Crystal record: Rb2Au2HfS4 (C222)

Rb2Au2HfS4 was modelled from Rb2Ag2HfS4 (C222; itself a constructed crystal) by replacing Ag by Au.

We optimised the atoms and lattice with plane-wave HSE06 in our DFT code, keeping the symmetry. For comparison we relaxed it with r2SCAN (our DFT code) and the hybrid HISS+SOC (our DFT code).

Computing times, on virtual CPUs of a shared AMD EPYC server
Method | k-points | One run
HSE06 (our DFT code) | 5×5×4 | 66 s on 4 CPUs
r2SCAN (our DFT code) | 5×5×4 | 87 s on 1 CPU
TPSS (VASP) | 5×5×4 | not given
HLE17 (VASP) | 5×5×4 | not given
HISS+SOC (our DFT code) | 3×3×3 | 3.1 min on 4 CPUs
One run is the wall time to compute the 9-atom cell from scratch, at fixed geometry with those k-points, plus any analysis of its bands, orbitals and charges, which differs between methods. Semilocal runs correct the energies, forces and stresses of HISS+SOC (our DFT code) for a coarse k-mesh, and a single run's time leaves them out.

A machine-learned potential finds that this structure, once disturbed, distorts and gains at least 52 meV per atom. The formation energy's elemental references include the S8 molecule. HISS is a doubly range-separated hybrid on PBE, with exact exchange only at middle range.

The crystal is orthorhombic (C222). Its primitive cell in extended XYZ format, in Å:
9
Lattice="3.019 -6.776 0 3.019 6.776 0 0 0 6.0213" pbc="T T T"
S 4.396 -1.423 4.65
S 1.642 1.423 4.65
S 4.396 1.423 1.371
S 1.642 -1.423 1.371
Rb 1.51 3.388 1.599
Rb 1.51 -3.388 4.422
Au 0 0 0
Au 3.019 0 3.011
Hf 3.019 0 0

Property | HSE06 | r2SCAN | HISS+SOC
Band gap (eV) | 1.84 | 1.34 | 2.20
Formation energy (eV/atom) | −1.057 | −1.120 | n/a
Volume per atom (Å³) | 27.37 | 26.85 | 26.86
Harmonic-mean electron mass (m_e) | n/a | 0.319 | 0.323
Harmonic-mean hole mass (m_e) | n/a | 0.73 | 0.67
Highest TO phonon at Γ (cm⁻¹) | 364 | 358 | 373

In HSE06 the gap is indirect. HLE17 in the program VASP disagrees on the harmonic-mean electron mass, giving 0.415 m_e.

At 0 K, HSE06 finds a vibration that is very soft or unstable, though PBEsol in the program VASP finds no imaginary vibration at the zone centre.